Relaxed structures from a DFT study of a vacancy of Mo beside O on S's site in free-standing monolayer 2H-MoS2

They can include metastable forms and reference structures, such as a clean host or a free molecule. Learned potentials proposed many of the starting structures, and made any amorphous part.

A slab (Mo35OS71, charge +2), relaxed in r2SCAN+rVV10:
107
Lattice="19.0338 0 0 -9.5169 16.4837 0 0 0 19" pbc="T T F"
S -7.807 15.428 7.745
S 7.803 15.428 7.749
S -0.001 0.115 7.766
S 9.516 1.842 8.042
S 6.328 1.852 8.036
S 12.704 1.852 8.037
S -6.339 12.789 8.032
S -3.17 12.808 8.041
S 3.168 12.809 8.043
S 6.336 12.79 8.035
S 9.515 12.765 8.032
S -4.757 15.574 8.018
S -1.585 15.569 8.034
S 1.583 15.569 8.035
S 4.754 15.574 8.021
S 3.049 1.88 8.095
S 15.984 1.879 8.101
S -1.579 4.567 8.109
S 1.576 4.567 8.108
S 4.755 4.588 8.076
S 7.929 4.588 8.057
S 11.102 4.588 8.058
S 14.276 4.587 8.078
S -3.173 7.325 8.084
S -0.001 7.296 8.111
S 3.171 7.326 8.084
S 6.344 7.325 8.072
S 9.515 7.322 8.071
S 12.687 7.325 8.072
S -4.757 10.057 8.064
S -1.586 10.055 8.075
S 1.584 10.055 8.076
S 4.754 10.058 8.065
S 7.932 10.051 8.064
S 11.098 10.05 8.063
S -0.001 12.808 8.052
Mo 6.342 0.016 9.579
Mo 9.515 0.004 9.591
Mo 12.689 0.017 9.581
Mo 4.742 2.742 9.612
Mo 7.922 2.749 9.602
Mo 11.109 2.749 9.603
Mo 14.289 2.742 9.615
Mo 3.18 5.505 9.645
Mo 6.349 5.495 9.626
Mo 9.515 5.49 9.622
Mo 12.682 5.495 9.627
Mo 15.851 5.505 9.646
Mo -1.593 8.235 9.65
Mo 1.59 8.235 9.65
Mo 4.761 8.239 9.636
Mo 7.931 8.236 9.631
Mo 11.1 8.235 9.63
Mo 14.27 8.238 9.635
Mo -3.176 10.989 9.618
Mo -0.001 10.986 9.624
Mo 3.174 10.989 9.619
Mo 6.348 10.976 9.612
Mo 9.516 10.978 9.621
Mo 12.683 10.975 9.611
Mo -4.764 13.739 9.583
Mo -1.591 13.739 9.597
Mo 1.588 13.739 9.598
Mo 4.761 13.74 9.586
Mo 7.942 13.711 9.575
Mo 11.091 13.711 9.573
Mo -6.36 16.457 9.578
Mo 6.356 16.455 9.583
Mo -1.551 2.828 9.707
Mo 1.551 2.826 9.701
Mo -0.002 5.467 9.682
O -0.002 1.912 10.259
S -8.043 15.654 10.893
S 8.037 15.655 10.899
S -6.357 12.833 11.141
S 6.355 12.833 11.144
S -4.766 15.578 11.129
S -1.594 15.578 11.145
S 1.59 15.578 11.146
S 4.761 15.578 11.133
S 3.123 1.821 11.172
S 6.337 1.827 11.159
S 9.515 1.829 11.153
S 12.693 1.828 11.161
S 15.909 1.823 11.176
S 4.774 4.565 11.18
S 7.933 4.567 11.175
S 11.097 4.567 11.176
S 14.256 4.566 11.182
S -3.188 7.335 11.208
S -0.001 7.328 11.216
S 3.185 7.334 11.207
S 6.35 7.321 11.191
S 9.516 7.316 11.187
S 12.681 7.321 11.191
S -4.764 10.082 11.18
S -1.592 10.085 11.187
S 1.589 10.085 11.187
S 4.761 10.082 11.181
S 7.927 10.072 11.184
S 11.105 10.072 11.183
S -3.181 12.834 11.155
S -0.002 12.835 11.161
S 3.178 12.834 11.157
S 9.516 12.842 11.161
S -1.619 4.579 11.255
S 1.617 4.576 11.252

A slab (Mo35OS71, charge +2, net moment 2 μB), relaxed in r2SCAN+rVV10:
107
Lattice="19.0338 0 0 -9.5169 16.4837 0 0 0 19" pbc="T T F"
S 0.005 0.085 7.78
S -7.789 15.414 7.751
S 7.795 15.42 7.758
S 9.516 1.842 8.034
S 6.338 1.853 8.031
S 12.694 1.853 8.032
S -6.323 12.783 8.034
S -3.165 12.805 8.041
S 0.001 12.805 8.048
S 3.167 12.806 8.043
S 6.326 12.787 8.038
S -4.74 15.568 8.011
S -1.579 15.566 8.03
S 1.58 15.566 8.03
S 4.741 15.569 8.014
S 3.082 1.869 8.081
S 15.943 1.868 8.08
S -1.578 4.553 8.101
S 1.576 4.552 8.101
S 4.761 4.591 8.069
S 7.932 4.592 8.052
S 11.1 4.592 8.052
S 14.272 4.594 8.068
S -3.171 7.319 8.081
S 0.001 7.294 8.105
S 3.172 7.317 8.082
S 6.347 7.33 8.067
S 9.516 7.33 8.067
S 12.687 7.33 8.067
S -1.582 10.05 8.072
S -4.752 10.055 8.062
S 1.584 10.05 8.073
S 4.754 10.056 8.063
S 7.938 10.063 8.065
S 11.097 10.061 8.064
S 9.515 12.804 8.059
Mo 6.349 0.014 9.577
Mo 9.517 0.006 9.587
Mo 12.685 0.012 9.578
Mo 4.761 2.751 9.607
Mo 7.929 2.751 9.596
Mo 11.102 2.751 9.596
Mo 14.27 2.755 9.607
Mo 3.18 5.494 9.641
Mo 6.352 5.499 9.621
Mo 9.516 5.496 9.616
Mo 12.681 5.499 9.62
Mo 15.853 5.497 9.641
Mo -1.59 8.228 9.645
Mo 1.59 8.228 9.646
Mo 4.762 8.237 9.632
Mo 7.932 8.241 9.627
Mo 11.102 8.241 9.627
Mo 14.273 8.237 9.631
Mo -3.171 10.983 9.616
Mo 0.001 10.982 9.621
Mo 3.172 10.983 9.617
Mo 6.346 10.976 9.612
Mo 9.519 10.991 9.626
Mo 12.69 10.972 9.611
Mo -7.893 13.712 9.595
Mo -4.754 13.738 9.586
Mo -1.585 13.737 9.595
Mo 1.586 13.737 9.595
Mo 4.756 13.74 9.588
Mo 7.899 13.716 9.598
Mo -6.327 16.463 9.568
Mo 6.326 16.468 9.571
Mo -1.594 2.813 9.695
Mo 1.582 2.81 9.695
Mo 0 5.47 9.678
O -0.005 1.927 10.145
S -7.995 15.621 10.919
S 7.981 15.621 10.948
S -4.754 15.58 11.133
S -1.588 15.577 11.143
S 1.588 15.577 11.144
S 4.754 15.581 11.136
S 3.151 1.818 11.17
S 6.347 1.83 11.154
S 9.516 1.831 11.15
S 12.685 1.832 11.154
S 15.873 1.817 11.171
S -1.619 4.567 11.249
S 1.616 4.565 11.249
S 4.781 4.569 11.178
S 7.936 4.571 11.169
S 11.096 4.571 11.169
S 14.252 4.572 11.178
S -3.187 7.326 11.201
S 0 7.325 11.214
S 3.187 7.324 11.201
S 6.352 7.323 11.187
S 9.517 7.321 11.182
S 12.682 7.324 11.186
S -4.757 10.075 11.179
S -1.587 10.078 11.184
S 1.589 10.078 11.185
S 4.759 10.076 11.18
S 7.931 10.078 11.183
S 11.106 10.076 11.183
S -6.329 12.818 11.154
S -3.172 12.83 11.154
S 0 12.831 11.16
S 3.173 12.831 11.155
S 6.332 12.823 11.156
S 9.517 12.861 11.162

A slab (Mo35OS71, charge +2), relaxed in r2SCAN+rVV10:
107
Lattice="19.0338 0 0 -9.5169 16.4837 0 0 0 19" pbc="T T F"
S 0.044 2.069 7.75
S 3.175 1.838 7.996
S 15.916 1.806 8.018
S -1.609 4.643 7.967
S 4.789 4.592 8.022
S 14.275 4.562 8.036
S 1.632 4.676 7.961
S -3.189 7.344 8.03
S 6.363 7.324 8.05
S -0.007 7.387 7.989
S 3.187 7.357 8.018
S -1.606 10.1 8.042
S 1.575 10.099 8.033
S 4.756 10.072 8.049
S -4.739 15.568 8.037
S 6.364 1.843 8.055
S 9.537 1.836 8.067
S 12.71 1.825 8.064
S 7.954 4.576 8.059
S 11.115 4.569 8.066
S 9.531 7.316 8.074
S 12.689 7.313 8.066
S -4.774 10.071 8.07
S 7.947 10.06 8.076
S 11.095 10.059 8.098
S -6.361 12.802 8.077
S -3.196 12.834 8.078
S -0.015 12.839 8.054
S 3.153 12.821 8.053
S 6.334 12.813 8.079
S 9.501 12.82 8.119
S 4.702 15.541 8.059
S 7.856 15.54 8.109
S -1.575 15.58 8.06
S 1.58 15.574 8.066
S -8.222 15.708 8.547
Mo -1.446 2.793 9.473
Mo 1.48 2.827 9.454
Mo 0.006 5.545 9.517
Mo 6.352 0.013 9.611
Mo 9.52 0.007 9.626
Mo 12.681 0.002 9.63
Mo 3.292 0.059 9.607
Mo 7.945 2.75 9.619
Mo 11.128 2.744 9.627
Mo 14.329 2.731 9.594
Mo 4.738 2.766 9.584
Mo -3.173 5.5 9.571
Mo 3.198 5.518 9.564
Mo 6.354 5.494 9.604
Mo 9.531 5.485 9.627
Mo 12.707 5.477 9.617
Mo 4.759 8.24 9.596
Mo 7.933 8.227 9.626
Mo 11.115 8.221 9.638
Mo 14.278 8.234 9.616
Mo -1.59 8.254 9.581
Mo 1.581 8.258 9.573
Mo -3.184 10.991 9.62
Mo -0.014 11 9.601
Mo 3.158 10.987 9.604
Mo 6.34 10.953 9.617
Mo 12.686 10.973 9.646
Mo 1.574 13.739 9.618
Mo 4.728 13.715 9.624
Mo -4.799 13.761 9.629
Mo -1.594 13.751 9.619
Mo 6.321 16.42 9.577
Mo 9.505 10.983 9.664
Mo 11.116 13.609 9.673
Mo 7.853 13.691 9.718
O 0.027 2.109 10.533
S -8.256 15.811 10.628
S 16.021 1.814 11.085
S 3.081 1.879 11.103
S -1.54 4.576 11.077
S 1.563 4.598 11.072
S 4.748 4.587 11.146
S -3.152 7.312 11.149
S 0 7.329 11.121
S 3.161 7.329 11.136
S 9.531 1.839 11.183
S 12.741 1.839 11.176
S 6.331 1.855 11.157
S 7.934 4.577 11.176
S 11.124 4.571 11.184
S 14.32 4.555 11.154
S 6.335 7.314 11.169
S 9.52 7.307 11.188
S 12.71 7.3 11.184
S 7.911 10.041 11.196
S 11.107 10.041 11.203
S -4.747 10.053 11.188
S -1.588 10.069 11.159
S 1.571 10.068 11.151
S 4.735 10.051 11.164
S 6.263 12.74 11.203
S -6.327 12.805 11.222
S -3.183 12.83 11.17
S -0.013 12.821 11.171
S 3.144 12.805 11.178
S 9.504 12.803 11.25
S 7.83 15.457 11.19
S -4.75 15.591 11.186
S -1.586 15.58 11.179
S 1.579 15.568 11.184
S 4.743 15.555 11.179

A slab (Mo35OS71, charge +2), relaxed in r2SCAN+rVV10:
107
Lattice="19.0338 0 0 -9.5169 16.4837 0 0 0 19" pbc="T T F"
S 0.002 2.073 7.761
S -7.854 15.454 7.9
S 3.156 1.824 7.974
S -1.622 4.659 8.011
S 1.623 4.692 7.989
S 0.006 7.392 8.038
S -6.333 12.715 7.995
S 9.501 12.75 8.038
S -4.727 15.562 7.99
S 6.328 1.843 8.093
S 9.513 1.833 8.122
S 12.695 1.826 8.123
S 15.892 1.823 8.099
S 4.768 4.575 8.077
S 7.927 4.563 8.122
S 11.093 4.557 8.124
S 14.257 4.562 8.09
S -3.184 7.344 8.069
S 6.351 7.311 8.115
S 9.511 7.292 8.119
S 12.681 7.294 8.106
S 3.197 7.36 8.082
S -4.755 10.038 8.076
S 7.935 10.041 8.112
S 11.099 10.014 8.09
S -1.581 10.093 8.075
S 1.604 10.105 8.09
S 4.78 10.087 8.11
S -3.16 12.813 8.062
S 0.013 12.839 8.095
S 3.19 12.834 8.117
S 6.376 12.842 8.123
S -1.585 15.58 8.093
S 1.585 15.579 8.121
S 4.752 15.56 8.131
S 7.931 15.653 8.13
Mo 1.445 2.797 9.422
Mo -1.475 2.817 9.527
Mo 11.147 13.65 9.523
Mo -6.342 16.427 9.477
Mo 4.687 2.729 9.615
Mo 0.004 5.546 9.561
Mo 3.184 5.504 9.616
Mo 15.848 5.511 9.617
Mo 14.277 8.229 9.647
Mo -1.584 8.255 9.622
Mo 1.59 8.262 9.629
Mo 12.689 10.949 9.629
Mo -3.181 10.988 9.628
Mo 0.001 11.004 9.644
Mo -4.801 13.729 9.571
Mo -1.596 13.744 9.639
Mo -3.213 16.478 9.628
Mo 9.503 0.003 9.672
Mo 12.689 0.004 9.683
Mo 7.91 2.732 9.673
Mo 11.105 2.735 9.686
Mo 14.308 2.742 9.66
Mo 6.33 5.473 9.668
Mo 9.51 5.472 9.684
Mo 12.69 5.472 9.668
Mo 4.769 8.248 9.662
Mo 7.933 8.218 9.677
Mo 11.103 8.209 9.668
Mo 3.187 11 9.664
Mo 6.37 10.991 9.668
Mo 9.538 10.953 9.652
Mo 1.59 13.744 9.67
Mo 4.777 13.739 9.681
Mo 7.994 13.739 9.66
S 9.949 15.708 9.655
Mo 6.373 16.448 9.684
O -0.025 2.096 10.54
S 2.966 1.71 11.037
S 1.549 4.541 11.098
S -1.548 4.6 11.125
S -6.367 12.836 11.141
S -4.863 15.549 11.117
S 6.267 1.82 11.19
S 9.499 1.823 11.237
S 12.721 1.835 11.235
S 15.997 1.863 11.164
S 4.709 4.543 11.195
S 7.908 4.557 11.235
S 11.107 4.564 11.239
S 14.305 4.573 11.209
S -3.156 7.325 11.191
S 0.003 7.329 11.169
S 3.162 7.323 11.191
S 6.335 7.308 11.228
S 9.517 7.305 11.238
S 12.702 7.306 11.221
S 11.119 10.044 11.213
S -4.753 10.066 11.196
S -1.593 10.08 11.188
S 1.584 10.079 11.203
S 4.773 10.08 11.222
S 7.95 10.062 11.224
S -3.215 12.836 11.164
S -0.016 12.827 11.208
S 3.179 12.822 11.23
S 6.397 12.831 11.217
S 9.578 12.822 11.193
S -1.63 15.568 11.201
S 1.574 15.569 11.233
S 4.762 15.564 11.239
S 7.954 15.608 11.232

A slab (Mo35OS71, charge +2, net moment 4 μB), relaxed in r2SCAN+rVV10:
107
Lattice="19.0338 0 0 -9.5169 16.4837 0 0 0 19" pbc="T T F"
S 0.025 2.055 7.797
S 3.18 1.875 8.003
S -1.603 4.632 8.014
S 1.624 4.663 7.997
S -0.002 7.378 8.028
S -6.354 12.805 8.042
S -4.738 15.576 8.022
S 6.362 1.842 8.065
S 9.532 1.835 8.078
S 12.713 1.828 8.078
S 15.928 1.802 8.06
S 4.785 4.595 8.052
S 7.947 4.577 8.076
S 11.114 4.569 8.082
S 14.282 4.564 8.063
S -3.181 7.344 8.058
S 6.354 7.322 8.072
S 9.524 7.312 8.082
S 12.691 7.313 8.076
S 3.184 7.353 8.052
S 7.927 10.045 8.077
S 11.104 10.049 8.077
S -4.765 10.073 8.067
S -1.598 10.1 8.058
S 1.579 10.095 8.058
S 4.75 10.065 8.067
S -3.189 12.836 8.072
S -0.011 12.836 8.064
S 3.152 12.816 8.068
S 6.299 12.773 8.052
S 9.488 12.777 8.055
S 4.719 15.537 8.052
S 7.871 15.505 8.145
S -1.577 15.578 8.064
S 1.581 15.572 8.073
S -8.229 15.727 8.503
Mo -1.42 2.788 9.523
Mo 1.534 2.817 9.491
Mo 6.349 0.005 9.614
Mo 9.518 0.006 9.63
Mo 3.278 0.066 9.578
Mo 7.941 2.748 9.629
Mo 11.123 2.741 9.635
Mo 14.324 2.734 9.615
Mo 4.754 2.765 9.6
Mo -3.172 5.507 9.602
Mo 0.006 5.539 9.558
Mo 3.188 5.519 9.594
Mo 6.353 5.493 9.625
Mo 9.528 5.484 9.637
Mo 12.709 5.478 9.63
Mo -4.76 8.242 9.624
Mo 4.759 8.24 9.623
Mo 7.932 8.225 9.635
Mo 11.111 8.226 9.636
Mo -1.587 8.261 9.604
Mo 1.584 8.26 9.603
Mo -3.185 10.999 9.62
Mo -0.011 11.004 9.617
Mo 3.164 10.986 9.623
Mo 6.331 10.96 9.631
Mo 9.51 10.96 9.633
Mo 12.689 10.983 9.627
Mo 7.867 13.635 9.625
Mo 11.099 13.613 9.615
Mo 1.574 13.741 9.627
Mo 4.738 13.717 9.626
Mo -4.795 13.762 9.613
Mo -1.595 13.751 9.621
Mo 6.289 16.426 9.614
Mo 3.171 16.479 9.629
O 0.024 2.093 10.55
S -8.296 15.801 10.563
S 16.001 1.812 11.116
S 3.091 1.874 11.12
S -1.544 4.584 11.116
S 1.573 4.593 11.111
S 0 7.339 11.147
S 7.878 15.517 11.091
S 6.333 1.84 11.167
S 9.526 1.832 11.187
S 12.732 1.832 11.178
S 4.752 4.582 11.165
S 7.935 4.574 11.187
S 11.121 4.569 11.189
S 14.311 4.56 11.172
S -3.161 7.33 11.164
S 3.163 7.332 11.165
S 6.34 7.316 11.186
S 9.524 7.313 11.192
S 12.704 7.312 11.186
S 7.924 10.048 11.192
S -4.758 10.074 11.182
S -1.594 10.085 11.17
S 1.573 10.078 11.171
S 4.742 10.059 11.186
S 11.109 10.056 11.188
S -6.351 12.824 11.193
S -3.195 12.84 11.165
S -0.016 12.829 11.179
S 3.152 12.812 11.184
S 6.298 12.777 11.203
S 9.495 12.793 11.192
S 4.732 15.542 11.195
S -4.771 15.593 11.177
S -1.591 15.577 11.181
S 1.581 15.57 11.186

A slab (Mo35OS71, charge +2), relaxed in r2SCAN+rVV10:
107
Lattice="19.0338 0 0 -9.5169 16.4837 0 0 0 19" pbc="T T F"
S -0.001 1.995 7.826
S 3.112 1.819 8.039
S 15.92 1.818 8.041
S -1.608 4.641 7.999
S 1.606 4.641 7.999
S 4.759 4.568 8.044
S 14.273 4.568 8.044
S -3.184 7.346 8.036
S 3.183 7.347 8.036
S -0.001 7.377 8.01
S -4.763 10.074 8.049
S -1.591 10.098 8.04
S 1.589 10.098 8.041
S -6.328 12.798 8.034
S -3.173 12.83 8.047
S 3.172 12.83 8.048
S 6.325 12.797 8.036
S 9.516 12.808 8.033
S -4.769 15.564 8.044
S 4.769 15.564 8.045
S 6.322 1.834 8.059
S 9.516 1.837 8.066
S 12.71 1.834 8.059
S 7.929 4.569 8.063
S 11.103 4.569 8.063
S 6.347 7.313 8.056
S 9.516 7.309 8.061
S 12.685 7.313 8.056
S 4.762 10.074 8.05
S 7.932 10.054 8.052
S 11.099 10.053 8.051
S -0.001 12.842 8.051
S -7.971 15.542 8.088
S 7.972 15.539 8.092
S -1.591 15.581 8.057
S 1.59 15.581 8.058
Mo -1.458 2.796 9.515
Mo 1.457 2.796 9.515
Mo 6.327 0.007 9.61
Mo 9.516 0.007 9.616
Mo 12.705 0.007 9.61
Mo 4.71 2.738 9.601
Mo 7.917 2.743 9.619
Mo 11.115 2.743 9.619
Mo 14.322 2.738 9.602
Mo -3.181 5.51 9.584
Mo -0.001 5.544 9.55
Mo 3.179 5.51 9.584
Mo 6.336 5.481 9.612
Mo 9.516 5.482 9.62
Mo 12.696 5.481 9.612
Mo 4.761 8.243 9.605
Mo 7.929 8.229 9.614
Mo 11.103 8.229 9.614
Mo 14.271 8.243 9.604
Mo -1.587 8.26 9.587
Mo 1.586 8.26 9.587
Mo -3.177 10.999 9.603
Mo -0.001 11.006 9.6
Mo 3.175 10.999 9.604
Mo 6.352 10.977 9.608
Mo 9.516 10.981 9.604
Mo 12.68 10.977 9.606
Mo -7.907 13.709 9.589
Mo -4.766 13.736 9.601
Mo -1.593 13.748 9.609
Mo 1.591 13.748 9.609
Mo 4.764 13.736 9.603
Mo 7.905 13.709 9.589
Mo -6.382 16.449 9.597
Mo 6.38 16.449 9.602
O 0 2.125 10.602
S 3.037 1.829 11.115
S 15.994 1.83 11.117
S -1.558 4.597 11.109
S 1.556 4.597 11.108
S -3.166 7.333 11.148
S -0.001 7.344 11.136
S 3.164 7.333 11.149
S 9.516 12.827 11.147
S -8.007 15.577 11.075
S 8.003 15.579 11.079
S 6.304 1.835 11.165
S 9.516 1.834 11.173
S 12.728 1.835 11.165
S 4.73 4.567 11.157
S 7.921 4.571 11.174
S 11.111 4.571 11.174
S 14.302 4.567 11.157
S 6.337 7.315 11.167
S 9.516 7.315 11.172
S 12.695 7.315 11.167
S -4.76 10.073 11.161
S -1.587 10.083 11.152
S 1.585 10.083 11.153
S 4.758 10.073 11.162
S 7.934 10.062 11.168
S 11.098 10.062 11.167
S -6.339 12.813 11.164
S -3.179 12.827 11.163
S -0.001 12.832 11.161
S 3.176 12.827 11.164
S 6.337 12.813 11.166
S -4.783 15.565 11.159
S -1.597 15.577 11.167
S 1.594 15.577 11.167
S 4.779 15.565 11.161

A slab (Mo35OS71), relaxed in r2SCAN+rVV10:
107
Lattice="19.0338 0 0 -9.5169 16.4837 0 0 0 19" pbc="T T F"
S 0.017 2.054 7.786
S -7.842 15.512 7.817
S -6.325 12.747 7.943
S -4.687 15.588 7.94
S 3.162 1.861 7.977
S -1.608 4.644 8.011
S 1.626 4.672 8
S 0.006 7.377 8.03
S -4.753 10.049 8.042
S -1.581 10.084 8.046
S -3.152 12.816 8.018
S 9.489 12.798 8.008
S 7.832 15.508 8.043
S 9.528 1.842 8.095
S 12.713 1.832 8.092
S 15.936 1.796 8.079
S 6.351 1.854 8.067
S 4.775 4.579 8.078
S 7.938 4.579 8.104
S 11.106 4.571 8.101
S 14.276 4.558 8.072
S -3.18 7.339 8.052
S 3.192 7.348 8.072
S 6.353 7.32 8.106
S 9.515 7.311 8.101
S 12.686 7.307 8.081
S 11.093 10.044 8.061
S 1.593 10.087 8.069
S 4.757 10.064 8.09
S 7.931 10.058 8.092
S 0.007 12.828 8.06
S 3.158 12.813 8.08
S 6.301 12.78 8.072
S 4.721 15.548 8.084
S -1.561 15.583 8.054
S 1.582 15.573 8.084
Mo -1.437 2.805 9.526
Mo 1.498 2.797 9.457
Mo -7.862 13.715 9.459
Mo -4.781 13.749 9.521
Mo -6.307 16.425 9.452
Mo 6.343 0.002 9.588
Mo 9.514 0.002 9.638
Mo 12.679 0 9.643
Mo 4.723 2.726 9.606
Mo 7.927 2.744 9.648
Mo 14.33 2.733 9.63
Mo -3.176 5.509 9.604
Mo 0.007 5.539 9.561
Mo 3.181 5.51 9.615
Mo 12.703 5.482 9.643
Mo -4.755 8.242 9.619
Mo 11.11 8.235 9.64
Mo -1.586 8.257 9.603
Mo 1.586 8.255 9.618
Mo -6.339 10.982 9.583
Mo -3.178 10.993 9.59
Mo -0.007 10.998 9.615
Mo 3.166 10.988 9.641
Mo 6.339 10.973 9.646
Mo 9.533 10.999 9.616
Mo -1.592 13.744 9.599
Mo 1.576 13.736 9.635
Mo 4.736 13.721 9.638
Mo 7.905 13.725 9.577
S -8.69 16.001 9.597
Mo 6.346 16.406 9.636
Mo 11.122 2.743 9.654
Mo 6.344 5.483 9.656
Mo 9.524 5.487 9.662
Mo 4.759 8.242 9.651
Mo 7.939 8.238 9.659
O -0.006 2.107 10.566
S 3.001 1.747 11.051
S 16.022 1.818 11.129
S -1.549 4.594 11.121
S 1.562 4.558 11.109
S -3.216 12.844 11.119
S -6.361 12.877 11.088
S 9.572 12.919 11.102
S -4.83 15.56 11.085
S 6.303 1.813 11.171
S 9.519 1.826 11.203
S 12.737 1.832 11.197
S 4.728 4.544 11.182
S 7.928 4.566 11.214
S 11.122 4.572 11.211
S 14.314 4.562 11.183
S -3.162 7.332 11.168
S -0.004 7.331 11.156
S 3.158 7.324 11.188
S 6.344 7.32 11.212
S 9.53 7.326 11.212
S 12.706 7.324 11.191
S -4.758 10.089 11.157
S -1.601 10.086 11.16
S 1.569 10.076 11.182
S 4.751 10.072 11.206
S 7.955 10.092 11.195
S 11.12 10.092 11.171
S -0.026 12.825 11.174
S 3.155 12.815 11.2
S 6.351 12.817 11.178
S -1.612 15.564 11.167
S 1.574 15.565 11.197
S 4.733 15.551 11.193
S 7.885 15.55 11.16

A slab (Mo35OS71), relaxed in r2SCAN+rVV10:
107
Lattice="19.0338 0 0 -9.5169 16.4837 0 0 0 19" pbc="T T F"
S 0.018 2.032 7.712
S 15.94 1.797 7.942
S -1.602 4.64 7.895
S 1.62 4.621 7.902
S 4.763 4.553 7.943
S 14.284 4.563 7.939
S -3.182 7.35 7.943
S 3.18 7.34 7.93
S 6.356 7.324 7.948
S -0.003 7.373 7.912
S 1.574 10.092 7.948
S 4.755 10.074 7.948
S 3.109 1.742 7.994
S 6.332 1.815 7.975
S 9.522 1.829 7.965
S 12.715 1.827 7.953
S 7.939 4.569 7.954
S 11.114 4.572 7.954
S 9.53 7.327 7.957
S 12.694 7.327 7.961
S -4.766 10.096 7.987
S -1.605 10.102 7.965
S 7.954 10.091 7.967
S 11.116 10.092 7.986
S -3.211 12.845 8.023
S -0.025 12.831 7.974
S 3.15 12.814 7.954
S 6.339 12.805 7.972
S 9.567 12.911 8.041
S -4.806 15.548 8.036
S 4.71 15.539 7.95
S 7.85 15.516 7.959
S -1.603 15.566 7.987
S 1.568 15.566 7.962
S -6.361 12.879 8.05
Mo -1.437 2.797 9.404
Mo 1.493 2.787 9.426
Mo 0.006 5.535 9.446
Mo 9.514 0.003 9.526
Mo 12.675 -0.001 9.512
Mo 4.731 2.731 9.511
Mo 7.93 2.746 9.518
Mo 11.124 2.744 9.512
Mo 14.332 2.731 9.492
Mo -3.174 5.507 9.485
Mo 3.184 5.508 9.482
Mo 6.347 5.486 9.5
Mo 9.526 5.489 9.509
Mo 12.705 5.483 9.506
Mo -4.756 8.243 9.519
Mo 4.758 8.24 9.498
Mo 7.94 8.241 9.508
Mo 11.111 8.239 9.522
Mo -1.587 8.254 9.499
Mo 1.585 8.251 9.489
Mo -3.179 10.993 9.549
Mo -0.008 10.995 9.52
Mo 3.164 10.985 9.508
Mo 6.336 10.972 9.514
Mo 9.532 11.004 9.541
Mo 1.574 13.734 9.521
Mo 4.73 13.718 9.514
S -8.692 16.029 9.501
Mo 6.337 16.401 9.488
Mo 6.345 0.003 9.556
Mo -6.341 10.99 9.565
Mo -1.593 13.744 9.551
Mo 7.898 13.724 9.559
Mo -4.779 13.752 9.616
Mo -6.298 16.421 9.647
Mo -7.859 13.732 9.673
O 0.007 2.111 10.498
S 16.016 1.808 10.992
S -1.552 4.589 11.004
S 1.567 4.595 11.008
S 4.749 4.574 11.05
S 14.308 4.556 11.05
S 0.004 7.329 11.038
S 3.169 7.325 11.047
S 9.53 1.842 11.072
S 12.736 1.836 11.059
S 3.074 1.869 11.067
S 6.33 1.856 11.081
S 7.933 4.582 11.063
S 11.118 4.574 11.064
S -3.161 7.319 11.058
S 6.344 7.319 11.054
S 9.519 7.317 11.067
S 12.698 7.308 11.071
S -4.75 10.049 11.1
S -1.579 10.063 11.08
S 1.583 10.065 11.062
S 4.748 10.058 11.064
S 7.932 10.066 11.071
S 11.097 10.055 11.096
S -3.157 12.813 11.126
S 0.003 12.817 11.088
S 3.155 12.807 11.074
S 6.302 12.786 11.08
S 9.492 12.819 11.13
S 7.84 15.53 11.074
S -1.569 15.581 11.1
S 1.583 15.57 11.076
S 4.727 15.553 11.061
S -6.33 12.766 11.198
S -4.703 15.598 11.188
S -7.853 15.549 11.288
